Hexagonal Ti3Ru3BP2 from first principles

This crystal was modelled from Sc3Ru3BP2 (P-62m; itself a constructed crystal) by replacing Sc by Ti.

How was it computed?
r2SCAN: meta-GGA DFT (our DFT code), gave the structure
HSE06: hybrid DFT (our DFT code), at the r2SCAN geometry
PBEsol: plane-wave DFT (our DFT code), relaxed for itself
PET-OMat-S: machine-learned potential, relaxed for itself

Computing times, on virtual CPUs of a shared AMD EPYC server
Method | k-points | One run
r2SCAN (our DFT code) | 6×6×10 | 53 s on 1 CPU
r2SCAN (GPAW) | 6×6×10 | not given
PBEsol (our DFT code) | 6×6×10 | 31 s on 1 CPU
r2SCAN+SOC (our DFT code) | 6×6×10 | 1.7 min on 1 CPU
TM (VASP) | 6×6×10 | not given
HSE06 (our DFT code) | 6×6×10 | 69 s on 6 CPUs
PET-OMat-S | n/a | under 1 s on 1 CPU
One run is the wall time to compute the 9-atom cell from scratch, at fixed geometry with those k-points, plus any analysis of its bands, orbitals and charges, which differs between methods.

A machine-learned potential finds that this structure, once disturbed, distorts and gains at least 12 meV per atom. The formation energy's elemental references include orthorhombic P. HSE06 tends to make a metal's bands too wide and its moments too large, so a GGA is often nearer to measurement. The density of states is a broadened average over interpolated bands, and can be 20% or more from the value at the Fermi level itself.

What does the calculation predict?
Property | r2SCAN | HSE06 | PBEsol | PET-OMat-S
Formation energy (eV/atom) | −1.016 | n/a | −1.009 | −0.942
Volume per atom (Å³) | 12.90 | n/a | 12.67 | 13.01
Bulk modulus (GPa) | n/a | n/a | 243 | 205
Density of states at E_F (states/eV per atom) | 0.63 | 0.40 | 0.73 | n/a
Shear modulus (GPa) | n/a | n/a | 122 | 97
Debye temperature from elasticity (K) | n/a | n/a | 572 | 513
Highest phonon at Γ (cm⁻¹) | n/a | n/a | 552 | 511

It has no band gap in r2SCAN, and the states at the Fermi level are mainly Ti d and Ru d. It has none in HSE06 either.

What is known of its stability?
At 0 K, PBEsol finds no imaginary vibration at the zone centre, though PET-OMat-S finds it unstable, with imaginary vibration in a supercell of 18 atoms (down to 90i cm⁻¹).

Where are the atoms?
Hexagonal, P-62m (No. 189), with a = 6.276 Å, c = 3.405 Å
B 1a (0, 0, 0)
P 2d (1/3, 2/3, 1/2)
Ti 3f (0, 0.5994, 0)
Ru 3g (0, 0.2415, 1/2)